Relaxed surfaces of LaMnO3 (Pnma)

Miller indices refer to the conventional cell with roughly a = 5.7 Å, b = 7.7 Å, c = 5.5 Å. A slab's termination, or an adsorbate's site, needn't be the most stable one. Unless it was free, the lattice is the bulk crystal's, which may come from another functional.

A (100) slab (8 La, 8 Mn and 24 O atoms, net moment 32 μB), relaxed in r2SCAN:
40
Lattice="5.5397 0 0 0 7.8384 0 0 0 26.3919" pbc="T T F"
O 4.473 4.029 8.082
O 4.473 7.728 8.082
La 5.393 1.96 8.867
Mn 2.862 3.97 9
O 2.424 5.879 8.958
Mn 2.862 7.788 9
O 3.026 1.96 9.082
La 5.489 5.879 9.168
O 1.234 0.236 10.023
O 1.234 3.683 10.023
O 3.96 4.191 10.743
O 3.96 7.566 10.743
La 2.681 1.96 11.556
O 0.356 5.879 11.745
O 5.172 1.96 11.761
Mn 5.53 3.93 11.786
Mn 5.53 7.827 11.786
La 2.77 5.879 12.015
O 1.524 0.27 12.892
O 1.524 3.649 12.892
O 4.294 4.19 13.5
O 4.294 7.568 13.5
La 0 1.96 14.377
Mn 2.76 0.011 14.606
O 3.126 1.96 14.647
Mn 2.76 3.908 14.606
O 2.403 5.879 14.631
La 5.451 5.879 14.836
O 1.19 0.272 15.649
O 1.19 3.647 15.649
O 4.004 4.156 16.369
O 4.004 7.602 16.369
La 2.719 1.96 17.224
O 0.256 5.879 17.31
Mn 0.092 0.051 17.392
O 5.194 1.96 17.434
Mn 0.092 3.869 17.392
La 2.623 5.879 17.525
O 1.703 0.11 18.31
O 1.703 3.809 18.31

A (210) slab (16 La, 16 Mn and 48 O atoms, net moment 64 μB), relaxed in r2SCAN:
80
Lattice="5.5397 0 0 0 16.625 0 0 0 28.5842" pbc="T T F"
O 4.423 14.429 8.11
O 2.311 16.343 8.507
La 5.476 16.416 8.58
Mn 2.789 14.659 9.05
O 4.372 1.794 9.249
O 4.464 10.526 9.532
La 5.366 12.707 9.551
O 3.028 12.8 9.789
O 1.172 14.682 10.15
Mn 2.852 10.915 10.385
Mn 5.437 2.576 10.503
O 4.025 15.476 10.561
O 0.525 0.779 10.894
O 4.523 7.09 10.864
La 2.865 0.885 10.985
O 2.432 9.14 11.005
La 5.498 9.197 11.221
O 1.228 11.548 11.264
O 1.139 3.458 11.625
Mn 2.88 7.373 11.717
Mn 0.044 15.591 11.652
O 4.061 2.952 11.762
O 3.983 11.326 12.085
La 2.712 13.67 12.118
O 5.173 13.756 12.341
La 5.441 5.498 12.384
O 3.018 5.613 12.477
O 1.237 7.488 12.803
O 1.573 15.722 12.759
Mn 2.677 3.688 12.912
Mn 0.006 11.941 12.988
O 4.365 16.489 13.073
O 3.984 8.196 13.288
O 2.427 1.806 13.604
O 0.376 10.126 13.644
La 5.497 1.903 13.743
La 2.786 10.203 13.853
O 1.532 12.597 13.936
Mn 2.781 16.597 14.21
O 4.156 3.977 14.313
O 1.387 4.312 14.271
Mn 0.011 8.318 14.374
O 4.302 12.318 14.648
La 0.016 14.711 14.731
La 2.727 6.387 14.841
O 3.146 14.789 14.94
O 5.197 6.483 14.98
O 1.214 0.094 15.296
O 1.595 8.425 15.511
Mn 2.775 12.974 15.596
Mn 5.447 4.602 15.672
O 4.007 0.802 15.782
O 4.343 9.192 15.825
O 0.249 2.677 16.107
La 2.671 2.792 16.2
O 2.403 11.159 16.244
La 5.482 11.245 16.466
O 1.213 13.588 16.499
O 1.291 5.337 16.822
Mn 0.11 0.916 16.867
Mn 2.814 9.324 16.932
O 3.909 4.832 16.959
O 3.998 13.367 17.32
La 2.728 15.718 17.363
La 0.095 7.405 17.599
O 5.201 15.775 17.579
O 1.754 1.2 17.721
O 3.295 7.51 17.691
O 1.255 9.438 18.023
Mn 2.667 5.714 18.081
Mn 0.082 13.999 18.2
O 3.942 10.233 18.434
O 0.258 12.114 18.795
La 2.596 12.208 19.034
O 1.694 14.389 19.052
O 1.602 6.496 19.335
Mn 0.019 10.255 19.534
La 2.706 8.499 20.004
O 5.081 8.571 20.078
O 1.653 10.486 20.474
